Relaxed structures from a DFT study of Ru(CH3C(O)CC(CH3)O)(acac) adsorbed on Ru/Si-terminated CsCl-type RuSi(110)

They can include metastable forms and reference structures, such as a clean host or a free molecule. Learned potentials proposed many of the starting structures, and made any amorphous part.

A slab (C10H13O4Ru57Si56), relaxed in rev-vdW-DF2 with the first 56 atoms held:
140
Lattice="14.3579 0 0 -4.786 11.8446 0 0 0 25" pbc="T T F"
Si 3.59 0 6
Si 10.768 0 6
Ru 1.196 0.846 6
Ru 8.375 0.846 6
Si 5.982 1.692 6
Si 13.161 1.692 6
Ru 3.59 2.538 6
Ru 10.768 2.538 6
Si 1.196 3.384 6
Si 8.375 3.384 6
Ru -1.196 4.23 6
Ru 5.982 4.23 6
Si 3.59 5.076 6
Si 10.768 5.076 6
Ru 1.196 5.922 6
Ru 8.375 5.922 6
Si -1.196 6.768 6
Si 5.982 6.768 6
Ru 3.59 7.614 6
Ru 10.768 7.614 6
Si 1.197 8.46 6
Si 8.375 8.46 6
Ru -1.196 9.306 6
Ru 5.982 9.306 6
Si -3.59 10.152 6
Si 3.59 10.152 6
Ru 1.197 10.999 6
Ru 8.375 10.999 6
Si 0 0 8.072
Si 7.179 0 8.072
Ru 4.786 0.846 8.072
Ru 11.965 0.846 8.072
Si 2.393 1.692 8.072
Si 9.572 1.692 8.072
Ru 0 2.538 8.072
Ru 7.179 2.538 8.072
Si 4.786 3.384 8.072
Si 11.965 3.384 8.072
Ru 2.393 4.23 8.072
Ru 9.572 4.23 8.072
Si 0 5.076 8.072
Si 7.179 5.076 8.072
Ru -2.393 5.922 8.072
Ru 4.786 5.922 8.072
Si 2.393 6.768 8.072
Si 9.572 6.768 8.072
Ru 0 7.614 8.072
Ru 7.179 7.614 8.072
Si -2.393 8.46 8.072
Si 4.786 8.46 8.072
Ru 2.393 9.306 8.072
Ru 9.572 9.306 8.072
Si 0 10.152 8.072
Si 7.179 10.152 8.072
Ru -2.393 10.999 8.072
Ru 4.786 10.999 8.072
Ru 1.173 0.825 10.079
Ru 8.366 0.892 10.125
Ru 3.563 2.509 10.053
Ru 10.797 2.503 10.119
Ru -1.201 4.22 10.08
Ru 6.037 4.216 10.071
Ru 1.189 5.93 10.071
Ru 8.389 5.946 10.077
Ru 3.602 7.598 10.057
Ru 10.79 7.627 10.076
Ru -1.181 9.338 10.084
Ru 5.989 9.308 10.089
Ru 1.203 11.041 10.132
Ru 8.339 11.035 10.123
Si 3.581 0.015 10.2
Si 13.166 1.687 10.22
Si 1.201 3.377 10.16
Si 8.397 3.405 10.172
Si 3.594 5.042 10.193
Si 10.782 5.097 10.168
Si -1.191 6.771 10.182
Si 5.976 6.759 10.171
Si 1.183 8.451 10.162
Si 8.381 8.452 10.181
Si 3.595 10.128 10.174
Si -3.587 10.159 10.176
Si 5.97 11.842 10.222
Si 5.963 1.743 10.285
Ru 0.042 2.548 12.117
Ru 2.337 4.238 12.124
Ru 9.603 4.277 12.088
Ru -2.376 5.928 12.119
Ru 4.783 5.879 12.106
Ru -0.024 7.626 12.119
Ru 7.17 7.595 12.123
Ru 2.387 9.194 12.081
Ru 9.589 9.303 12.107
Ru 4.786 10.939 12.131
Ru -2.409 11.006 12.127
Ru 4.802 0.935 12.244
Si 9.554 1.711 12.236
Si 12.008 3.418 12.203
Si 7.147 5.051 12.198
Si -0.05 10.133 12.243
Si 7.213 10.105 12.2
Si 0.004 0.011 12.258
Ru 11.948 0.838 12.267
Si 2.452 1.727 12.328
Ru 7.203 2.561 12.257
Si -0.005 5.097 12.341
Si 2.371 6.714 12.3
Si 9.589 6.796 12.307
Si 4.763 8.4 12.279
Si -2.393 8.453 12.316
Si 2.417 11.699 12.275
Si 4.552 3.403 12.813
O 2.084 11.573 14.014
C 5.813 0.799 14.181
Ru 8.546 0.989 14.256
C 6.752 1.962 14.27
O 5.023 3.591 14.49
C 6.345 3.271 14.603
C 11.812 0.934 14.672
H 12.884 0.93 14.889
C 11.161 2.173 15.03
O 9.902 2.356 14.985
O 5.086 11.408 15.022
C 6.35 11.556 15.038
H 6.972 5.279 15.058
H 13.01 3.274 15.209
H 8.19 10.425 15.213
H 6.679 9.453 15.313
H -0.339 11.369 15.267
C 4.982 0.474 15.4
H 8.219 4.009 15.364
C 7.149 4.245 15.396
H 11.518 4.263 15.38
H 4.244 1.27 15.567
C 11.982 3.292 15.599
C 7.153 10.408 15.576
H 5.628 0.396 16.294
H 6.8 4.187 16.444
H 12.031 3.166 16.694
H 7.17 10.491 16.676

A slab (C10H13O4Ru57Si56), relaxed in rev-vdW-DF2 with the first 56 atoms held:
140
Lattice="14.3579 0 0 -4.786 11.8446 0 0 0 25" pbc="T T F"
Si 3.59 0 6
Si 10.768 0 6
Ru 1.196 0.846 6
Ru 8.375 0.846 6
Si 5.982 1.692 6
Si 13.161 1.692 6
Ru 3.59 2.538 6
Ru 10.768 2.538 6
Si 1.196 3.384 6
Si 8.375 3.384 6
Ru -1.196 4.23 6
Ru 5.982 4.23 6
Si 3.59 5.076 6
Si 10.768 5.076 6
Ru 1.196 5.922 6
Ru 8.375 5.922 6
Si -1.196 6.768 6
Si 5.982 6.768 6
Ru 3.59 7.614 6
Ru 10.768 7.614 6
Si 1.197 8.46 6
Si 8.375 8.46 6
Ru -1.196 9.306 6
Ru 5.982 9.306 6
Si -3.59 10.152 6
Si 3.59 10.152 6
Ru 1.197 10.999 6
Ru 8.375 10.999 6
Si 0 0 8.072
Si 7.179 0 8.072
Ru 4.786 0.846 8.072
Ru 11.965 0.846 8.072
Si 2.393 1.692 8.072
Si 9.572 1.692 8.072
Ru 0 2.538 8.072
Ru 7.179 2.538 8.072
Si 4.786 3.384 8.072
Si 11.965 3.384 8.072
Ru 2.393 4.23 8.072
Ru 9.572 4.23 8.072
Si 0 5.076 8.072
Si 7.179 5.076 8.072
Ru -2.393 5.922 8.072
Ru 4.786 5.922 8.072
Si 2.393 6.768 8.072
Si 9.572 6.768 8.072
Ru 0 7.614 8.072
Ru 7.179 7.614 8.072
Si -2.393 8.46 8.072
Si 4.786 8.46 8.072
Ru 2.393 9.306 8.072
Ru 9.572 9.306 8.072
Si 0 10.152 8.072
Si 7.179 10.152 8.072
Ru -2.393 10.999 8.072
Ru 4.786 10.999 8.072
Ru 1.183 0.842 10.077
Ru 8.381 0.85 10.069
Ru 3.585 2.531 10.075
Ru -1.175 4.203 10.126
Ru 5.982 4.231 10.085
Ru 8.396 5.892 10.101
Ru 1.16 5.952 10.111
Ru 3.581 7.598 10.082
Ru 10.775 7.618 10.081
Ru -1.161 9.273 10.123
Ru 5.975 9.308 10.084
Ru 1.198 11.001 10.085
Si 3.596 0.002 10.176
Si 5.979 1.689 10.171
Si 13.171 1.692 10.223
Ru 10.792 2.529 10.154
Si 1.233 3.387 10.179
Si 8.365 3.389 10.202
Si 3.612 5.082 10.17
Si 10.758 5.097 10.188
Si -1.195 6.777 10.212
Si 5.986 6.775 10.182
Si 1.204 8.469 10.223
Si 8.368 8.457 10.177
Si -3.584 10.155 10.172
Si 3.595 10.153 10.164
Ru 8.314 11.049 10.156
Si 5.963 11.828 10.191
Ru 4.794 0.857 12.12
Si 9.48 1.613 12.133
Ru 7.146 2.505 12.112
Ru 2.437 4.272 12.096
Ru 4.815 5.93 12.129
Ru 11.925 5.961 12.128
Ru 7.17 7.636 12.117
Ru 2.447 9.336 12.117
Ru 9.565 9.291 12.108
Ru -2.376 11.012 12.111
Ru 4.776 10.993 12.129
Ru 0.094 2.47 12.154
Si 11.95 3.48 12.217
Ru 9.536 4.255 12.199
Si 0.028 5.083 12.215
Si 2.445 6.804 12.216
Si -2.41 8.519 12.195
Si -4.757 11.771 12.195
Ru 12.045 0.957 12.326
Si 2.471 1.712 12.255
Si 4.795 3.401 12.328
Si 7.147 5.084 12.275
Si 9.528 6.771 12.265
Ru -0.007 7.613 12.263
Si 4.8 8.447 12.347
Si 0.039 10.193 12.283
Si 7.161 10.167 12.312
Si 2.36 11.83 12.384
C 11.794 2.561 14.003
Ru -1.042 4.148 14.159
C 12.815 1.579 14.342
O -0.3 2.243 14.285
O 9.754 3.743 14.265
C -0.072 7.29 14.687
C 10.637 2.986 14.764
O -2.014 5.866 14.77
C -1.462 7.013 14.933
O 0.664 5.026 14.999
C 0.891 6.274 15.047
H 0.236 8.303 14.959
H 10.976 7.936 15.206
H -1.999 9.086 15.23
H 8.761 11.623 15.229
H 2.507 7.696 15.256
H 11.792 0.018 15.424
C 12.764 0.528 15.413
H 2.989 5.965 15.368
C -2.338 8.081 15.516
C 2.212 6.7 15.617
H 10.058 1.55 16.237
C 10.435 2.586 16.199
H 12.959 0.979 16.402
H -2.291 8.002 16.616
H 9.689 3.246 16.655
H 2.117 6.745 16.716
H 11.373 2.622 16.767

A slab (C10H13O4Ru57Si56), relaxed in rev-vdW-DF2 with the first 56 atoms held:
140
Lattice="14.3579 0 0 -4.786 11.8446 0 0 0 25" pbc="T T F"
Si 3.59 0 6
Si 10.768 0 6
Ru 1.196 0.846 6
Ru 8.375 0.846 6
Si 5.982 1.692 6
Si 13.161 1.692 6
Ru 3.59 2.538 6
Ru 10.768 2.538 6
Si 1.196 3.384 6
Si 8.375 3.384 6
Ru -1.196 4.23 6
Ru 5.982 4.23 6
Si 3.59 5.076 6
Si 10.768 5.076 6
Ru 1.196 5.922 6
Ru 8.375 5.922 6
Si -1.196 6.768 6
Si 5.982 6.768 6
Ru 3.59 7.614 6
Ru 10.768 7.614 6
Si 1.197 8.46 6
Si 8.375 8.46 6
Ru -1.196 9.306 6
Ru 5.982 9.306 6
Si -3.59 10.152 6
Si 3.59 10.152 6
Ru 1.197 10.999 6
Ru 8.375 10.999 6
Si 0 0 8.072
Si 7.179 0 8.072
Ru 4.786 0.846 8.072
Ru 11.965 0.846 8.072
Si 2.393 1.692 8.072
Si 9.572 1.692 8.072
Ru 0 2.538 8.072
Ru 7.179 2.538 8.072
Si 4.786 3.384 8.072
Si 11.965 3.384 8.072
Ru 2.393 4.23 8.072
Ru 9.572 4.23 8.072
Si 0 5.076 8.072
Si 7.179 5.076 8.072
Ru -2.393 5.922 8.072
Ru 4.786 5.922 8.072
Si 2.393 6.768 8.072
Si 9.572 6.768 8.072
Ru 0 7.614 8.072
Ru 7.179 7.614 8.072
Si -2.393 8.46 8.072
Si 4.786 8.46 8.072
Ru 2.393 9.306 8.072
Ru 9.572 9.306 8.072
Si 0 10.152 8.072
Si 7.179 10.152 8.072
Ru -2.393 10.999 8.072
Ru 4.786 10.999 8.072
Ru 8.346 0.824 10.093
Ru 1.19 0.851 10.082
Ru 3.604 2.498 10.112
Ru 10.748 2.524 10.081
Ru -1.202 4.22 10.079
Ru 5.967 4.22 10.057
Ru 8.369 5.927 10.078
Ru 1.155 5.956 10.097
Ru 3.568 7.634 10.098
Ru 10.775 7.611 10.081
Ru -1.179 9.287 10.093
Ru 5.976 9.293 10.07
Ru 8.377 10.99 10.082
Si 10.782 0.002 10.173
Si 5.969 1.689 10.246
Si 13.162 1.69 10.185
Si 1.183 3.39 10.174
Si 8.382 3.397 10.158
Si 3.589 5.083 10.164
Si 10.765 5.071 10.174
Si -1.218 6.761 10.197
Si 5.993 6.764 10.173
Si 1.187 8.459 10.236
Si 8.373 8.461 10.179
Si -3.594 10.142 10.166
Si 3.611 10.16 10.207
Ru 1.182 10.995 10.201
Si -1.198 11.835 10.235
Ru 11.975 0.853 12.117
Ru -0.006 2.544 12.127
Ru 7.229 2.615 12.099
Ru 2.393 4.242 12.089
Ru 9.576 4.243 12.115
Ru 4.827 5.908 12.102
Ru 11.938 5.888 12.117
Ru 7.18 7.627 12.119
Ru 9.566 9.282 12.12
Ru -2.453 10.968 12.113
Ru 4.865 11.001 12.107
Si 2.348 1.696 12.18
Si 4.801 3.42 12.169
Si 2.446 6.705 12.227
Ru -0.032 7.634 12.189
Si -2.434 8.437 12.249
Si 4.821 8.458 12.216
Si 7.333 0.121 12.252
Ru 4.713 0.881 12.329
Si 9.63 1.741 12.345
Si 11.94 3.361 12.314
Si -0.002 5.056 12.253
Si 7.242 5.139 12.346
Si 9.56 6.759 12.315
Ru 2.43 9.164 12.271
Si -0.021 10.192 12.344
Si 7.234 10.166 12.339
Si 9.528 11.815 12.309
Ru 1.483 11.032 14.082
O -0.002 7.696 14.302
C 2.018 8.976 14.318
C 4.196 1.379 14.568
H 3.435 2.165 14.644
C 0.95 8.24 14.939
O 6.499 1.046 15.019
C 5.505 1.823 15.023
H 5.067 3.929 15.091
C 3.189 9.331 15.123
C 3.768 0.137 15.227
H 1.664 0.583 15.152
H 4.162 7.41 15.169
O 3.257 10.572 15.344
O -0.252 11.002 15.399
H 5.224 8.813 15.54
C 5.669 3.183 15.631
H 6.726 3.48 15.632
C 4.215 8.39 15.663
C 2.387 0.084 15.815
H -2.7 10.889 15.99
C 0.892 8.11 16.439
H 5.302 3.148 16.672
H 4.042 8.259 16.745
H 2.383 0.629 16.775
H 1.487 7.236 16.753
H -0.146 7.948 16.751
H 1.295 9.002 16.939

A slab (C10H13O4Ru57Si56), relaxed in rev-vdW-DF2 with the first 56 atoms held:
140
Lattice="14.3579 0 0 -4.786 11.8446 0 0 0 25" pbc="T T F"
Si 3.59 0 6
Si 10.768 0 6
Ru 1.196 0.846 6
Ru 8.375 0.846 6
Si 5.982 1.692 6
Si 13.161 1.692 6
Ru 3.59 2.538 6
Ru 10.768 2.538 6
Si 1.196 3.384 6
Si 8.375 3.384 6
Ru -1.196 4.23 6
Ru 5.982 4.23 6
Si 3.59 5.076 6
Si 10.768 5.076 6
Ru 1.196 5.922 6
Ru 8.375 5.922 6
Si -1.196 6.768 6
Si 5.982 6.768 6
Ru 3.59 7.614 6
Ru 10.768 7.614 6
Si 1.197 8.46 6
Si 8.375 8.46 6
Ru -1.196 9.306 6
Ru 5.982 9.306 6
Si -3.59 10.152 6
Si 3.59 10.152 6
Ru 1.197 10.999 6
Ru 8.375 10.999 6
Si 0 0 8.072
Si 7.179 0 8.072
Ru 4.786 0.846 8.072
Ru 11.965 0.846 8.072
Si 2.393 1.692 8.072
Si 9.572 1.692 8.072
Ru 0 2.538 8.072
Ru 7.179 2.538 8.072
Si 4.786 3.384 8.072
Si 11.965 3.384 8.072
Ru 2.393 4.23 8.072
Ru 9.572 4.23 8.072
Si 0 5.076 8.072
Si 7.179 5.076 8.072
Ru -2.393 5.922 8.072
Ru 4.786 5.922 8.072
Si 2.393 6.768 8.072
Si 9.572 6.768 8.072
Ru 0 7.614 8.072
Ru 7.179 7.614 8.072
Si -2.393 8.46 8.072
Si 4.786 8.46 8.072
Ru 2.393 9.306 8.072
Ru 9.572 9.306 8.072
Si 0 10.152 8.072
Si 7.179 10.152 8.072
Ru -2.393 10.999 8.072
Ru 4.786 10.999 8.072
Ru 5.96 9.27 10.039
Ru 8.398 11.023 10.031
Ru 8.4 0.842 10.069
Ru 1.22 0.862 10.086
Ru 10.774 2.537 10.115
Ru 3.604 2.556 10.091
Ru -1.227 4.262 10.124
Ru 5.979 4.263 10.1
Ru 1.181 5.908 10.091
Ru 8.391 5.972 10.084
Ru 3.579 7.56 10.101
Ru 10.802 7.596 10.122
Ru -1.2 9.312 10.083
Ru 1.198 10.997 10.075
Si 3.589 -0.001 10.184
Si 5.979 1.679 10.161
Si 13.159 1.679 10.193
Si 1.192 3.383 10.186
Si 8.367 3.393 10.194
Si 3.567 5.057 10.185
Si 10.756 5.069 10.23
Si -1.194 6.762 10.22
Si 5.969 6.75 10.215
Si 1.199 8.458 10.171
Si 8.375 8.522 10.165
Si -3.591 10.175 10.18
Si 3.594 10.164 10.178
Si 6.001 11.806 10.202
Ru 4.784 0.84 12.114
Ru 11.974 0.766 12.148
Ru 0.005 2.529 12.121
Ru 7.142 2.461 12.098
Ru 2.392 4.223 12.13
Ru 0.031 7.637 12.12
Ru 7.131 7.66 12.145
Ru 2.387 9.31 12.11
Ru 9.547 9.344 12.1
Ru -2.39 11.006 12.128
Ru 4.809 10.986 12.132
Si 11.966 3.299 12.224
Ru 9.54 4.204 12.153
Ru 4.819 5.965 12.245
Si 9.537 6.76 12.199
Si -2.384 8.497 12.18
Si 4.78 8.52 12.172
Si 2.406 1.683 12.293
Si 9.55 1.673 12.271
Si 4.769 3.365 12.301
Si 0.008 5.083 12.26
Ru 11.957 5.908 12.261
Si 2.399 6.766 12.314
Si 0.015 10.176 12.312
Si 2.406 11.801 12.326
Si 9.546 11.832 12.301
Si 7.119 4.905 12.486
Si 7.13 10.069 12.857
O 6.846 5.099 14.232
C 5.802 6.169 14.245
C 6.671 7.401 14.155
Ru 8.522 6.364 14.262
O 7.149 9.697 14.613
C 11.768 6.128 14.671
H -1.521 6.064 14.894
O 9.955 7.69 14.921
C 11.194 7.416 14.997
C 6.824 8.493 15.049
O 9.752 4.885 15.062
C 11.024 4.956 15.063
H 12.79 3.713 15.232
H 4.276 5.013 15.24
H -1.251 8.404 15.179
H -2.682 9.48 15.343
H 11.223 2.839 15.363
C 4.858 5.93 15.401
H 4.154 6.771 15.49
C 11.759 3.766 15.609
C -2.277 8.485 15.566
H 5.412 5.819 16.35
C 6.622 8.445 16.531
H 11.796 3.858 16.707
H -2.238 8.359 16.663
H 5.668 8.939 16.788
H 6.611 7.423 16.921
H 7.425 9.015 17.019
